Relaxed surfaces of Sc6SiS4 (C2/m)

Miller indices refer to the conventional cell with roughly a = 6.4 Å, b = 11.0 Å, c = 6.4 Å, beta = 109.5°. A slab's termination, or an adsorbate's site, needn't be the most stable one. Unless it was free, the lattice is the bulk crystal's, which may come from another functional.

A (131) slab (16 S, 24 Sc and 4 Si atoms), relaxed in r2SCAN:
44
Lattice="8.2433 0 0 3.2826 9.8934 0 0 0 22.8295" pbc="T T F"
S 5.852 0.761 7.347
Si 0.919 2.452 7.292
S 4.204 4.137 7.354
S 7.556 5.796 7.401
S 5.798 9.032 7.376
Sc 0.091 0.033 7.646
Sc 5.111 6.544 7.641
Sc 6.658 3.257 7.656
Sc 1.737 4.869 7.665
Sc 8.208 8.299 7.718
Sc 3.388 1.627 7.772
Sc 5.83 0.798 10.035
S 0.056 0 10.14
Sc 0.853 2.483 10.053
Sc 4.217 4.119 10.088
Sc 7.496 5.754 10.052
Sc 2.517 7.397 10.125
Sc 5.837 9.041 10.087
S 6.668 3.284 10.157
S 1.708 4.922 10.172
Si 5.02 6.578 10.171
S 8.299 8.214 10.18
S 5.787 9.077 12.65
Sc 0.043 0.001 12.704
Si 5.784 0.82 12.658
S 0.852 2.476 12.657
Sc 6.587 3.279 12.741
S 4.136 4.114 12.673
S 2.504 7.398 12.69
Sc 8.25 8.25 12.743
Sc 3.308 1.644 12.777
Sc 1.708 4.915 12.777
Sc 4.973 6.6 12.794
Sc 7.416 5.77 15.058
Sc 5.878 8.993 15.111
Sc 5.693 0.854 15.189
Sc 9.067 2.529 15.165
Sc 4.146 4.141 15.174
Sc 2.469 7.365 15.184
S 3.248 1.602 15.429
S 6.6 3.261 15.475
Si 1.642 4.946 15.538
S 4.951 6.637 15.483
S 8.288 8.259 15.454

A (10-1) slab (16 S, 24 Sc and 4 Si atoms), relaxed in r2SCAN:
44
Lattice="7.3288 0 0 0 11.1355 0 0 0 22.7877" pbc="T T F"
Si 5.491 5.568 7.164
S 1.844 1.882 7.312
S 1.844 9.254 7.312
S 5.487 1.798 7.408
S 5.487 9.337 7.408
Sc 0.034 0 7.644
Sc 3.742 3.616 7.648
Sc 7.261 3.645 7.631
Sc 3.742 7.519 7.648
Sc 7.261 7.49 7.631
Sc 3.638 0 7.931
Sc 5.512 5.568 9.949
Si 0.025 0 10.146
Sc 1.85 1.897 10.05
Sc 5.504 1.887 10.092
S 3.689 3.734 10.13
S 7.324 3.707 10.137
Sc 1.831 5.568 10.053
S 3.689 7.401 10.13
S 7.324 7.429 10.137
Sc 1.85 9.238 10.05
Sc 5.504 9.249 10.092
Si 1.831 5.568 12.642
Sc 0.025 0 12.735
S 5.496 1.834 12.657
S 1.86 1.861 12.651
Sc 0.006 3.671 12.737
Sc 3.681 3.681 12.695
Sc 0.006 7.465 12.737
Sc 3.681 7.455 12.695
S 1.86 9.275 12.651
S 5.496 9.302 12.657
Sc 3.673 0 12.839
Sc 5.547 5.568 14.856
Sc 5.443 1.952 15.14
Sc 1.822 5.568 15.144
Sc 5.443 9.184 15.14
Sc 1.924 1.923 15.157
Sc 1.924 9.213 15.157
S 3.698 3.77 15.38
S 3.698 7.366 15.38
S 0.012 3.686 15.475
S 0.012 7.449 15.475
Si 3.694 0 15.624

A (110) slab (8 S, 12 Sc and 2 Si atoms), relaxed in r2SCAN:
22
Lattice="6.3657 0 0 1.0789 6.3246 0 0 0 24.578" pbc="T T F"
Sc 3.113 0.36 7.662
S 5.285 4.441 7.802
Sc 6.42 2.177 8.494
S 2.085 6.085 8.695
Sc 3.198 3.799 9.253
Si 4.264 1.418 9.635
Sc 6.359 5.362 9.994
S 1.078 3.069 10.567
Sc 2.129 0.699 10.982
S 4.256 4.693 11.41
Sc 5.3 2.401 11.845
Sc 2.145 3.923 12.733
S 3.189 1.632 13.168
Sc 5.315 5.625 13.596
S 6.367 3.256 14.011
Sc 1.085 0.962 14.584
Si 3.181 4.906 14.943
Sc 4.247 2.525 15.325
S 5.36 0.24 15.883
Sc 1.025 4.147 16.084
S 2.159 1.883 16.776
Sc 4.332 5.965 16.916

A (310) slab (24 S, 36 Sc and 6 Si atoms), relaxed in r2SCAN:
66
Lattice="6.3657 0 0 1.0789 16.9705 0 0 0 28.3099" pbc="T T F"
Sc 3.172 9.893 7.667
Sc 6.64 11.645 7.987
Sc 3.142 13.399 8.262
S 4.259 7.765 8.529
S 1.092 9.523 8.921
Si 4.388 11.444 9.23
S 1.069 13.343 9.579
Sc 2.028 3.949 9.65
S 4.177 15.12 9.794
Sc 5.374 5.871 9.894
Sc 2.184 7.584 10.124
Sc 5.333 9.305 10.34
S 3.059 1.832 10.45
Sc 2.227 11.184 10.724
S 6.286 3.629 10.802
Sc 5.31 13.121 10.987
Si 3.231 5.481 11.252
Sc 2.156 14.709 11.39
S 6.406 7.332 11.615
Sc 5.103 16.68 11.64
S 3.231 9.117 11.896
Sc 1.028 1.687 12.077
Sc 4.199 3.295 12.254
S 3.214 12.744 12.538
Sc 1.06 5.213 12.712
S 6.336 14.632 12.811
Sc 4.276 7.109 13.051
Si 3.089 16.431 13.14
S 5.226 1.251 13.422
Sc 1.1 8.823 13.404
Sc 4.285 10.69 13.673
S 2.089 3.134 13.827
Sc 1.062 12.561 14.039
Sc 4.225 14.309 14.271
S 2.119 6.765 14.483
Sc 7.368 16.18 14.637
Sc 3.108 1.076 14.906
S 5.348 8.649 14.887
Si 2.198 10.439 15.17
Sc 6.297 2.791 15.258
S 5.316 12.238 15.499
Sc 3.148 4.687 15.598
S 2.072 14.126 15.772
Sc 6.374 6.605 16.055
Sc 3.18 8.213 16.233
S 0.977 0.782 16.414
S 4.168 2.568 16.695
Sc 6.549 10.19 16.67
Sc 3.131 12.161 16.92
Si 0.977 4.419 17.057
Sc 6.343 13.749 17.323
S 4.287 6.27 17.508
Sc 3.06 15.686 17.586
S 1.149 8.068 17.86
Sc 5.24 0.595 17.97
Sc 2.024 2.316 18.186
Sc 5.199 4.028 18.416
S 1.11 11.75 18.515
Sc 2.18 5.95 18.66
S 4.218 13.527 18.731
Si 7.264 15.426 19.08
S 3.116 0.377 19.389
S 6.315 2.135 19.781
Sc 2.145 13.471 20.048
Sc 5.012 15.225 20.323
Sc 1.036 0.006 20.643

A (42-1) slab (28 S, 42 Sc and 7 Si atoms), relaxed in r2SCAN with the first 33 atoms held:
77
Lattice="8.2433 0 0 0.644 16.9018 0 0 0 27.5758" pbc="T T F"
Sc 4.027 6.69 11.787
S 8.093 13.319 11.875
Sc 3.255 3.047 12.029
S 7.31 9.723 12.127
Sc 3.163 16.342 12.269
Si 6.524 6.131 12.381
Sc 2.285 12.822 12.494
S 5.738 2.539 12.635
Sc 1.549 9.215 12.733
S 5.599 15.846 12.887
Sc 0.778 5.573 12.975
Sc 8.188 2.05 13.314
S 4.01 8.679 13.402
Sc 8.06 15.31 13.556
S 3.228 5.084 13.654
Sc 7.324 11.703 13.795
Si 2.441 1.492 13.908
Sc 6.446 8.182 14.02
S 2.299 14.802 14.161
Sc 5.71 4.576 14.26
S 1.517 11.206 14.414
Sc 4.938 0.933 14.501
Sc 4.749 14.313 14.84
S 8.171 4.04 14.928
Sc 3.977 10.67 15.082
S 7.388 0.444 15.18
Sc 3.241 7.064 15.322
Si 7.246 13.754 15.434
Sc 2.363 3.543 15.547
S 6.46 10.162 15.688
Sc 2.271 16.838 15.786
S 5.677 6.567 15.94
Sc 1.5 13.196 16.028
Sc 6.891 0.21 7.768
Sc 6.553 13.387 7.91
S 1.623 16.576 8.041
S 0.722 12.832 8.244
Sc 3.9 15.959 8.903
S 6.715 2.249 9.049
Sc 3.174 12.485 9.075
Si 6.437 15.475 9.298
Sc 2.443 8.678 9.442
S 5.644 11.756 9.493
S 4.864 8.142 9.771
Sc 0.704 14.863 9.882
Sc 0.711 1.314 10.097
Sc 8.108 11.344 10.232
S 3.276 1.122 10.316
Sc 7.318 7.784 10.599
S 3.142 14.375 10.67
Si 2.375 10.786 10.817
Sc 5.721 0.604 10.947
Sc 6.691 3.961 10.877
S 1.556 7.099 11.05
Sc 5.642 13.856 11.214
S 0.856 3.588 11.318
Sc 4.854 10.19 11.398
Sc 0.674 9.669 16.42
S 4.735 16.319 16.475
Sc 7.458 2.479 16.734
Sc 8.096 5.957 16.671
S 3.971 12.779 16.763
Sc 7.104 15.841 16.873
Si 3.151 9.083 17.022
S 2.373 5.469 17.156
Sc 6.447 12.089 17.216
S 1.573 1.915 17.504
Sc 5.664 8.515 17.597
Sc 4.849 5.113 17.792
S 0.656 11.727 18.039
S 8.12 8.101 18.327
Sc 3.076 11.204 18.375
Si 7.097 4.147 18.691
Sc 2.337 7.337 18.767
Sc 1.389 3.979 18.901
S 4.81 6.971 19.57
Sc 7.248 6.394 19.858
